Relaxed surfaces of Sc7As3Se (P4/nmm)

Miller indices refer to the conventional cell with roughly a = 4.0 Å, c = 28.0 Å. A slab's termination, or an adsorbate's site, needn't be the most stable one. Unless it was free, the lattice is the bulk crystal's, which may come from another functional.

A (001) slab (6 As, 14 Sc and 2 Se atoms, net moment 2 μB), relaxed in r2SCAN:
22
Lattice="3.9615 0 0 0 3.9615 0 0 0 40.4698" pbc="T T F"
Se 1.981 0 7.356
Sc 0 1.981 7.914
Sc 1.981 0 10.067
As 0 1.981 10.626
Sc 0 0 12.725
Sc 1.981 1.981 12.725
As 1.981 0 14.811
Sc 0 1.981 15.388
Sc 1.981 0 17.57
As 0 1.981 18.148
Sc 0 0 20.235
Sc 1.981 1.981 20.235
As 1.981 0 22.322
Sc 0 1.981 22.9
Sc 1.981 0 25.081
As 0 1.981 25.659
Sc 0 0 27.745
Sc 1.981 1.981 27.745
As 1.981 0 29.844
Sc 0 1.981 30.403
Sc 1.981 0 32.556
Se 0 1.981 33.114

A (113) slab (24 As, 56 Sc and 8 Se atoms, net moment 17.6 μB), relaxed in r2SCAN:
88
Lattice="5.6025 0 0 2.8012 29.2364 0 0 0 25.4647" pbc="T T F"
As 4.202 8.896 7.535
Sc 1.401 9.341 7.867
As 1.401 0.854 7.999
Sc 2.792 6.461 8.038
Sc 5.612 6.461 8.038
Se 1.401 11.906 8.326
Sc 4.202 1.358 8.351
As 7.003 22.087 8.502
Sc 2.815 27.681 8.523
Sc 5.589 27.681 8.523
Sc 4.202 11.457 8.607
As 4.202 4.045 8.837
Sc 1.401 3.417 8.892
Sc 4.202 22.591 8.853
Se 4.202 14.208 9.016
Sc 2.786 19.669 9.03
Sc 5.618 19.669 9.03
Sc 7.003 24.661 9.395
As 4.202 25.268 9.38
Sc 1.401 14.409 9.459
Sc 4.202 16.688 9.921
As 7.003 17.2 9.885
As 1.401 7.952 10.15
Sc 4.202 8.489 10.295
As 7.003 29.195 10.635
Sc 1.401 0.555 10.808
Sc 2.807 5.571 10.838
Sc 5.597 5.571 10.838
Sc 1.401 10.681 10.917
As 4.202 21.198 11.137
Se 4.202 11.01 11.172
Sc 7.003 21.792 11.312
Sc 2.806 26.828 11.347
Sc 5.597 26.828 11.347
Sc 4.202 2.637 11.485
As 1.401 3.198 11.663
Se 1.401 13.357 11.845
Sc 4.202 13.758 11.814
Sc 2.798 18.832 11.851
Sc 5.606 18.832 11.851
Sc 4.202 23.876 11.992
As 7.003 24.446 12.166
Sc 7.003 15.94 12.516
As 4.202 16.435 12.671
As 4.202 7.165 12.794
Sc 1.401 7.66 12.949
As 4.202 28.391 13.299
Sc 7.003 28.961 13.473
Sc 2.798 4.768 13.614
Sc 5.606 4.768 13.614
Se 1.401 10.243 13.62
Sc 4.202 9.842 13.651
As 7.003 20.402 13.802
Sc 4.202 20.963 13.979
Sc 2.796 26.009 14.117
Sc 5.607 26.009 14.117
Sc 1.401 1.808 14.153
As 4.202 2.402 14.328
Se 4.202 12.59 14.293
Sc 1.401 12.919 14.548
Sc 2.807 18.029 14.627
Sc 5.597 18.029 14.627
Sc 7.003 23.045 14.657
As 4.202 23.642 14.83
Sc 4.202 15.111 15.17
As 7.003 15.648 15.315
Sc 4.202 6.912 15.544
As 1.401 6.4 15.58
Sc 1.401 9.191 16.005
As 7.003 27.569 16.084
Sc 4.202 28.176 16.07
Sc 2.786 3.931 16.435
Sc 5.618 3.931 16.435
Se 4.202 9.392 16.449
Sc 4.202 1.009 16.612
As 4.202 19.555 16.628
Sc 7.003 20.183 16.572
Sc 4.202 12.144 16.858
Sc 2.788 25.156 16.942
Sc 5.616 25.156 16.942
As 1.401 1.513 16.963
Se 1.401 11.694 17.139
Sc 4.202 22.243 17.113
Sc 2.792 17.139 17.427
Sc 5.612 17.139 17.427
As 7.003 22.747 17.466
Sc 1.401 14.259 17.598
As 4.202 14.704 17.929

A (100) slab (18 As, 42 Sc and 6 Se atoms, net moment 11.3 μB), relaxed in r2SCAN:
66
Lattice="3.9615 0 0 0 28.0026 0 0 0 24.8038" pbc="T T F"
Sc 0 7.284 7.051
Sc 0 20.241 7.142
Sc 0 27.762 7.124
Sc 1.981 2.622 7.511
As 1.981 5.345 7.486
Sc 1.981 10.158 7.526
Se 1.981 12.826 7.472
Sc 1.981 23.096 7.55
As 1.981 25.828 7.543
As 1.981 18.234 7.568
Sc 1.981 15.489 7.975
Sc 1.981 7.503 9.252
As 0 9.629 9.344
Sc 1.981 20.441 9.345
Sc 1.981 27.969 9.322
As 0 2.041 9.352
Sc 0 4.848 9.4
Sc 0 12.51 9.381
As 0 22.531 9.4
Sc 0 17.89 9.482
Sc 0 25.33 9.459
Se 0 15.25 9.66
Sc 0 7.491 11.343
Sc 1.981 10.101 11.312
Sc 1.981 2.638 11.387
As 1.981 5.428 11.383
Se 1.981 12.742 11.365
Sc 0 20.49 11.439
Sc 1.981 23.126 11.435
As 1.981 25.916 11.439
Sc 0 27.993 11.398
Sc 1.981 15.54 11.507
As 1.981 18.399 11.5
As 0 9.603 13.304
Sc 0 12.462 13.297
Sc 1.981 0.01 13.406
As 0 2.086 13.365
Sc 0 4.877 13.369
Sc 1.981 7.513 13.365
Se 0 15.26 13.439
As 0 22.575 13.421
Sc 0 25.365 13.416
Sc 0 17.902 13.492
Sc 1.981 20.512 13.46
Se 1.981 12.753 15.144
Sc 1.981 2.672 15.345
Sc 1.981 10.113 15.322
As 1.981 5.471 15.404
Sc 1.981 15.493 15.423
Sc 1.981 23.154 15.404
Sc 0 0.033 15.482
Sc 0 7.562 15.459
As 1.981 18.373 15.46
As 1.981 25.961 15.452
Sc 0 20.499 15.551
Sc 0 12.513 16.829
As 0 9.769 17.236
As 0 2.174 17.261
Sc 0 4.907 17.254
Se 0 15.176 17.332
Sc 0 17.844 17.277
As 0 22.658 17.318
Sc 0 25.381 17.292
Sc 1.981 0.241 17.68
Sc 1.981 7.762 17.662
Sc 1.981 20.718 17.753

A (112) slab (24 As, 56 Sc and 8 Se atoms, net moment 12.1 μB), relaxed in r2SCAN with the first 34 atoms held:
88
Lattice="5.6025 0 0 0 28.5575 0 0 0 25.8872" pbc="T T F"
Sc 4.202 24.568 11.047
As 1.401 25.141 11.162
Sc 1.401 11.351 11.259
Se 4.202 11.712 11.332
Sc 0 19.547 11.471
Sc 2.801 19.547 11.471
Sc 0 6.263 11.67
Sc 2.801 6.263 11.67
Se 1.401 14.098 11.809
Sc 4.202 14.458 11.881
As 4.202 0.669 11.979
Sc 1.401 1.242 12.094
Sc 1.401 16.692 12.328
As 4.202 17.196 12.429
Sc 4.202 3.374 12.52
As 1.401 3.949 12.635
Sc 0 26.909 12.944
Sc 2.801 26.909 12.944
As 1.401 21.311 13.252
Sc 4.202 21.886 13.367
As 4.202 8.064 13.458
Sc 1.401 8.568 13.559
Sc 1.401 24.018 13.794
As 4.202 24.592 13.908
Sc 4.202 10.802 14.006
Se 1.401 11.163 14.078
Sc 0 18.997 14.217
Sc 2.801 18.997 14.217
Sc 0 5.713 14.417
Sc 2.801 5.713 14.417
Se 4.202 13.548 14.556
Sc 1.401 13.909 14.628
As 1.401 0.119 14.726
Sc 4.202 0.693 14.84
Sc 5.546 28.037 7.634
As 1.404 22.407 7.771
As 4.201 9.268 8.032
Sc 4.211 22.955 8.094
Sc 1.4 9.703 8.31
As 4.248 25.632 8.344
Se 1.4 12.301 8.506
Sc 1.405 25.012 8.473
Sc 0.02 20.083 8.573
Sc 2.789 20.082 8.574
Sc 2.812 6.866 8.772
Sc 5.588 6.867 8.775
Sc 4.201 11.915 8.768
Se 4.202 14.693 8.998
As 1.351 1.314 9.222
Sc 1.401 14.924 9.359
Sc 4.192 1.809 9.495
As 1.401 17.733 9.625
Sc 4.203 17.236 9.689
As 4.199 4.548 9.812
Sc 2.805 27.553 9.788
Sc 1.389 3.962 9.875
Sc 0.006 27.446 10.258
As 4.207 21.819 10.515
Sc 1.408 22.42 10.609
As 1.4 8.573 10.73
Sc 4.201 9.114 10.829
Sc 4.203 16.146 15.059
As 1.401 16.687 15.157
Sc 1.393 2.84 15.278
As 4.197 3.442 15.373
Sc 2.795 26.372 15.629
Sc 1.412 21.298 16.012
As 4.205 20.712 16.075
Sc 5.599 26.265 16.099
Sc 4.201 8.024 16.198
As 1.4 7.527 16.262
Sc 4.211 23.451 16.393
Sc 1.4 10.337 16.528
As 1.45 23.947 16.665
Se 4.202 10.567 16.889
Sc 4.202 13.345 17.119
Sc 2.816 18.393 17.113
Sc 5.592 18.395 17.115
Sc 0.012 5.178 17.313
Sc 2.781 5.177 17.314
Sc 1.396 0.248 17.414
Se 1.401 12.96 17.381
As 4.156 28.185 17.544
Sc 1.401 15.557 17.577
Sc 4.192 2.305 17.793
As 4.203 15.992 17.855
As 1.398 2.853 18.117
Sc 2.858 25.781 18.253

A (111) slab (24 As, 56 Sc and 8 Se atoms, net moment 19.7 μB), relaxed in r2SCAN:
88
Lattice="5.6025 0 0 2.8012 28.1423 0 0 0 25.6346" pbc="T T F"
As 4.202 1.897 7.427
Sc 1.401 2.498 7.695
As 1.401 5.18 7.717
Sc 4.202 4.531 7.87
Sc 2.812 20.384 7.858
Sc 5.592 20.384 7.858
As 4.202 9.601 8.201
Sc 2.786 27.806 8.445
Sc 5.618 27.806 8.445
Sc 1.401 10.089 8.459
Se 1.401 12.69 8.459
Se 4.202 15.057 8.741
Sc 4.202 12.287 8.814
Sc 2.799 7.24 9.048
Sc 5.605 7.24 9.048
As 7.003 18.151 9.067
Sc 7.003 15.347 9.154
Sc 4.202 17.638 9.24
As 4.202 22.33 9.461
Sc 7.003 22.87 9.734
As 7.003 25.626 9.77
Sc 4.202 25.058 9.899
As 1.401 1.584 10.209
Sc 4.202 2.202 10.256
Sc 1.401 4.386 10.436
As 4.202 5.009 10.499
Sc 2.802 20.129 10.713
Sc 5.602 20.129 10.713
As 1.401 9.1 10.936
Sc 4.202 9.666 10.982
Sc 1.401 11.93 11.222
Se 4.202 12.309 11.417
Sc 2.796 27.56 11.377
Sc 5.608 27.56 11.377
Sc 4.202 15.151 11.574
Se 7.003 14.738 11.683
Sc 7.003 17.405 11.886
Sc 2.801 6.896 12.043
Sc 5.602 6.896 12.043
As 4.202 17.929 11.971
As 7.003 22.036 12.366
Sc 4.202 22.618 12.407
Sc 7.003 24.805 12.607
As 4.202 25.392 12.657
As 4.202 1.356 12.978
Sc 1.401 1.943 13.028
Sc 4.202 4.13 13.227
As 1.401 4.712 13.269
Sc 2.801 19.852 13.591
Sc 5.602 19.852 13.591
As 4.202 8.819 13.664
Sc 1.401 9.343 13.749
Se 1.401 12.01 13.951
Sc 4.202 11.597 14.06
Se 4.202 14.439 14.218
Sc 2.807 27.331 14.258
Sc 5.597 27.331 14.258
Sc 7.003 14.819 14.413
Sc 4.202 17.082 14.652
As 7.003 17.648 14.698
Sc 2.802 6.619 14.922
Sc 5.602 6.619 14.922
As 4.202 21.739 15.135
Sc 7.003 22.363 15.199
Sc 4.202 24.546 15.378
As 7.003 25.164 15.426
Sc 4.202 1.69 15.736
As 1.401 1.123 15.864
Sc 1.401 3.878 15.901
As 4.202 4.419 16.174
Sc 4.202 9.11 16.395
Sc 1.401 11.401 16.48
As 1.401 8.597 16.567
Sc 2.799 19.508 16.586
Sc 5.605 19.508 16.586
Sc 4.202 14.461 16.821
Se 4.202 11.691 16.894
Se 1.401 14.058 17.175
Sc 7.003 16.659 17.175
Sc 2.817 27.085 17.19
Sc 5.587 27.085 17.19
As 4.202 17.147 17.434
Sc 2.812 6.364 17.777
Sc 5.592 6.364 17.777
Sc 4.202 22.218 17.765
As 7.003 21.568 17.918
Sc 7.003 24.251 17.939
As 4.202 24.851 18.207

A (112) slab (24 As, 56 Sc and 8 Se atoms, net moment 18.9 μB), relaxed in r2SCAN with the first 34 atoms held:
88
Lattice="5.6025 0 0 0 28.5575 0 0 0 26.337" pbc="T T F"
Sc 0 27.458 11.162
Sc 2.801 27.458 11.162
As 4.202 21.86 11.47
Sc 1.401 22.436 11.585
As 1.401 8.614 11.676
Sc 4.202 9.117 11.777
Sc 4.202 24.568 12.012
As 1.401 25.141 12.126
Sc 1.401 11.351 12.224
Se 4.202 11.712 12.296
Sc 0 19.547 12.435
Sc 2.801 19.547 12.435
Sc 0 6.263 12.634
Sc 2.801 6.263 12.634
Se 1.401 14.098 12.774
Sc 4.202 14.458 12.846
As 4.202 0.669 12.944
Sc 1.401 1.242 13.058
Sc 1.401 16.692 13.293
As 4.202 17.196 13.393
Sc 4.202 3.374 13.485
As 1.401 3.949 13.6
Sc 0 26.909 13.908
Sc 2.801 26.909 13.908
As 1.401 21.311 14.217
Sc 4.202 21.886 14.332
As 4.202 8.064 14.423
Sc 1.401 8.568 14.524
Sc 1.401 24.018 14.758
As 4.202 24.592 14.873
Sc 4.202 10.802 14.971
Se 1.401 11.163 15.043
Sc 0 18.997 15.182
Sc 2.801 18.997 15.182
As 4.202 1.776 7.483
Sc 1.401 2.345 7.812
As 1.401 5.003 8.127
Sc 4.202 4.344 8.21
Sc 2.815 28.016 8.266
Sc 5.589 28.016 8.266
As 1.401 22.458 8.752
As 4.202 9.293 8.988
Sc 4.202 22.994 9.045
Sc 1.401 9.75 9.264
As 4.202 25.712 9.32
Sc 1.401 25.112 9.376
Se 1.401 12.334 9.474
Sc 0.014 20.118 9.539
Sc 2.787 20.118 9.539
Sc 0.003 6.89 9.672
Sc 2.798 6.89 9.672
Sc 4.202 11.942 9.729
Se 4.202 14.71 9.958
As 1.401 1.176 10.216
Sc 4.202 1.786 10.33
Sc 1.401 14.944 10.327
As 1.401 17.751 10.585
Sc 4.202 17.251 10.65
Sc 1.401 3.932 10.753
As 4.202 4.545 10.882
Sc 0 5.707 15.442
Sc 2.801 5.707 15.442
Se 4.202 13.553 15.385
Sc 1.401 13.918 15.556
Sc 4.202 0.679 15.709
As 1.401 0.096 15.761
Sc 4.202 16.143 16.007
Sc 1.401 2.852 16.127
As 1.401 16.69 16.101
As 4.202 3.364 16.454
Sc 0.013 26.328 16.807
Sc 2.789 26.328 16.807
Sc 1.401 21.334 16.966
As 4.202 20.713 17.061
Sc 4.202 8.046 17.159
As 1.401 7.53 17.268
Sc 4.202 23.448 17.295
Sc 1.401 10.333 17.484
As 1.401 23.984 17.587
Se 4.202 10.591 17.831
Sc 4.202 13.361 17.982
Sc 0.009 18.382 18.055
Sc 2.792 18.382 18.055
Sc 2.808 5.158 18.24
Sc 5.596 5.158 18.24
Se 1.401 12.953 18.307
Sc 1.401 15.54 18.509
As 4.202 16.011 18.794

A (110) slab (24 As, 56 Sc and 8 Se atoms, net moment 12 μB), relaxed in r2SCAN with the first 38 atoms held:
88
Lattice="5.6025 0 0 0 28.0026 0 0 0 26.1049" pbc="T T F"
As 1.401 2.083 11.652
Sc 4.202 2.668 11.652
Sc 1.401 4.842 11.652
As 4.202 5.429 11.652
As 1.401 9.625 11.652
Sc 4.202 10.139 11.652
Sc 1.401 12.417 11.652
Se 4.202 12.785 11.652
Se 1.401 15.218 11.652
Sc 4.202 15.585 11.652
Sc 1.401 17.864 11.652
As 4.202 18.377 11.652
As 1.401 22.574 11.652
Sc 4.202 23.16 11.652
Sc 1.401 25.335 11.652
As 4.202 25.92 11.652
Sc 0 0 13.052
Sc 2.801 0 13.052
Sc 0 7.508 13.052
Sc 2.801 7.508 13.052
Sc 0 20.495 13.052
Sc 2.801 20.495 13.052
As 4.202 2.083 14.453
Sc 1.401 2.668 14.453
Sc 4.202 4.842 14.453
As 1.401 5.429 14.453
As 4.202 9.625 14.453
Sc 1.401 10.139 14.453
Sc 4.202 12.417 14.453
Se 1.401 12.785 14.453
Se 4.202 15.218 14.453
Sc 1.401 15.585 14.453
Sc 4.202 17.864 14.453
As 1.401 18.377 14.453
As 4.202 22.574 14.453
Sc 1.401 23.16 14.453
Sc 4.202 25.335 14.453
As 1.401 25.92 14.453
Sc 0 0 7.609
Sc 0.022 7.579 7.611
Sc 5.58 20.424 7.611
As 4.243 2.15 8.804
As 1.356 5.39 8.796
As 4.235 9.75 8.829
Se 1.412 12.79 8.76
Se 4.19 15.212 8.76
As 1.367 18.253 8.829
As 4.246 22.613 8.796
As 1.36 25.852 8.804
Sc 1.393 2.695 9.019
Sc 4.207 4.842 9.023
Sc 1.406 10.191 9.004
Sc 4.197 17.812 9.004
Sc 1.395 23.161 9.023
Sc 4.209 25.308 9.019
Sc 4.226 12.498 9.094
Sc 1.376 15.505 9.094
Sc 2.801 0 9.84
Sc 2.803 7.54 9.833
Sc 2.799 20.463 9.833
Sc 0 0 10.315
Sc 0.003 7.531 10.313
Sc 5.6 20.471 10.313
Sc 2.801 0 15.79
Sc 2.804 7.531 15.792
Sc 2.799 20.471 15.792
Sc 0 0 16.265
Sc 0.002 7.54 16.272
Sc 5.6 20.463 16.272
Sc 1.425 12.498 17.011
Sc 4.177 15.505 17.011
Sc 4.194 2.695 17.086
Sc 1.406 4.842 17.082
Sc 4.207 10.191 17.101
Sc 1.396 17.812 17.101
Sc 4.197 23.161 17.082
Sc 1.408 25.308 17.086
As 1.441 2.15 17.3
As 4.157 5.39 17.309
As 1.434 9.75 17.276
Se 4.213 12.79 17.344
Se 1.389 15.212 17.344
As 4.168 18.253 17.276
As 1.445 22.613 17.309
As 4.161 25.852 17.3
Sc 2.801 0 18.496
Sc 2.824 7.579 18.494
Sc 2.779 20.424 18.494

A (110) slab (24 As, 56 Sc and 8 Se atoms, net moment 23.7 μB), relaxed in r2SCAN with the first 44 atoms held:
88
Lattice="5.6025 0 0 0 28.0026 0 0 0 24.7043" pbc="T T F"
Sc 0 0 10.251
Sc 2.801 0 10.251
Sc 0 7.508 10.251
Sc 2.801 7.508 10.251
Sc 0 20.495 10.251
Sc 2.801 20.495 10.251
As 1.401 2.083 11.652
Sc 4.202 2.668 11.652
Sc 1.401 4.842 11.652
As 4.202 5.429 11.652
As 1.401 9.625 11.652
Sc 4.202 10.139 11.652
Sc 1.401 12.417 11.652
Se 4.202 12.785 11.652
Se 1.401 15.218 11.652
Sc 4.202 15.585 11.652
Sc 1.401 17.864 11.652
As 4.202 18.377 11.652
As 1.401 22.574 11.652
Sc 4.202 23.16 11.652
Sc 1.401 25.335 11.652
As 4.202 25.92 11.652
Sc 0 0 13.052
Sc 2.801 0 13.052
Sc 0 7.508 13.052
Sc 2.801 7.508 13.052
Sc 0 20.495 13.052
Sc 2.801 20.495 13.052
As 4.202 2.083 14.453
Sc 1.401 2.668 14.453
Sc 4.202 4.842 14.453
As 1.401 5.429 14.453
As 4.202 9.625 14.453
Sc 1.401 10.139 14.453
Sc 4.202 12.417 14.453
Se 1.401 12.785 14.453
Se 4.202 15.218 14.453
Sc 1.401 15.585 14.453
Sc 4.202 17.864 14.453
As 1.401 18.377 14.453
As 4.202 22.574 14.453
Sc 1.401 23.16 14.453
Sc 4.202 25.335 14.453
As 1.401 25.92 14.453
Sc 0 0 7.382
Sc 2.801 0 7.382
Sc 0.005 7.533 7.384
Sc 2.796 7.533 7.384
Sc 2.806 20.47 7.384
Sc 5.597 20.47 7.384
As 4.202 2.088 8.766
As 1.401 5.43 8.759
As 4.202 9.661 8.782
Se 1.401 12.772 8.774
Se 4.202 15.231 8.774
As 1.401 18.342 8.782
As 4.202 22.573 8.759
As 1.401 25.914 8.766
Sc 1.401 2.665 8.978
Sc 4.202 4.855 8.974
Sc 1.401 10.148 8.98
Sc 4.202 17.855 8.98
Sc 1.401 23.147 8.974
Sc 4.202 25.337 8.978
Sc 4.202 12.475 9.089
Sc 1.401 15.528 9.089
Sc 0 0 16.056
Sc 2.801 0 16.056
Sc 2.803 7.53 16.067
Sc 5.6 7.53 16.067
Sc 0.002 20.473 16.067
Sc 2.799 20.473 16.067
Sc 4.202 10.24 17.046
Sc 1.401 12.466 17.013
Sc 4.202 15.536 17.013
Sc 1.401 17.762 17.046
Sc 4.202 2.75 17.055
Sc 1.401 4.773 17.052
Sc 4.202 23.229 17.052
Sc 1.401 25.253 17.055
As 1.401 2.118 17.243
As 4.202 5.405 17.244
As 1.401 9.739 17.222
As 4.202 18.264 17.222
As 1.401 22.597 17.244
As 4.202 25.885 17.243
Se 4.202 12.809 17.338
Se 1.401 15.194 17.338
